Relaxed structures: Ca3VCAs2

In Ca3VCAs2, one V atom in 4 was replaced by Sb, Lu or Ta. All runs used one cell of 28 atoms, in which the atoms and the lattice relaxed.

Ca3VCAs2 (P-6m2), spin-polarized, relaxed in PBEsol (GPAW):
{"group": "P-6m2", "cell": {"a": 3.685, "c": 12.866}, "sites": [["As", "2i", "2/3", "1/3", 0.3446], ["C", "1c", "1/3", "2/3", 0], ["Ca", "1b", 0, 0, 0.5], ["Ca", "2h", "1/3", "2/3", 0.1984], ["V", "1e", "2/3", "1/3", 0]]}

Sb substituting for V in Ca3VCAs2 (P-6m2), 1 in 4, spin-polarized, relaxed in PBEsol (GPAW):
{"group": "P-6m2", "cell": {"a": 7.551, "c": 12.709}, "sites": [["As", "2g", 0, 0, 0.3469], ["As", "6n", 0.5019, 0.0039, 0.3434], ["C", "1c", "1/3", "2/3", 0], ["C", "3j", 0.3873, 0.1936, 0], ["Ca", "1f", "2/3", "1/3", 0.5], ["Ca", "2h", "1/3", "2/3", 0.2019], ["Ca", "3k", 0.167, 0.334, 0.5], ["Ca", "6n", 0.3273, 0.1636, 0.1985], ["Sb", "1a", 0, 0, 0], ["V", "3j", 0.5039, 0.0079, 0]]}

Lu substituting for V in Ca3VCAs2 (P-6m2), 1 in 4, spin-polarized, relaxed in PBEsol (GPAW):
{"group": "P-6m2", "cell": {"a": 7.598, "c": 12.638}, "sites": [["As", "2g", 0, 0, 0.3426], ["As", "6n", 0.0056, 0.5028, 0.3472], ["C", "1c", "1/3", "2/3", 0], ["C", "3j", 0.3682, 0.1841, 0], ["Ca", "1f", "2/3", "1/3", 0.5], ["Ca", "2h", "1/3", "2/3", 0.2002], ["Ca", "3k", 0.1661, 0.3322, 0.5], ["Ca", "6n", 0.344, 0.172, 0.2081], ["Lu", "1a", 0, 0, 0], ["V", "3j", 0.5066, 0.0132, 0]]}

Ta substituting for V in Ca3VCAs2 (P-6m2), 1 in 4, spin-polarized, relaxed in PBEsol (GPAW):
{"group": "P-6m2", "cell": {"a": 7.338, "c": 13.056}, "sites": [["As", "2g", 0, 0, 0.3488], ["As", "6n", 0.0017, 0.5009, 0.3446], ["C", "1c", "1/3", "2/3", 0], ["C", "3j", 0.3359, 0.1679, 0], ["Ca", "1f", "2/3", "1/3", 0.5], ["Ca", "2h", "1/3", "2/3", 0.1963], ["Ca", "3k", 0.1668, 0.3337, 0.5], ["Ca", "6n", 0.3282, 0.1641, 0.2003], ["Ta", "1a", 0, 0, 0], ["V", "3j", 0.0012, 0.5006, 0]]}
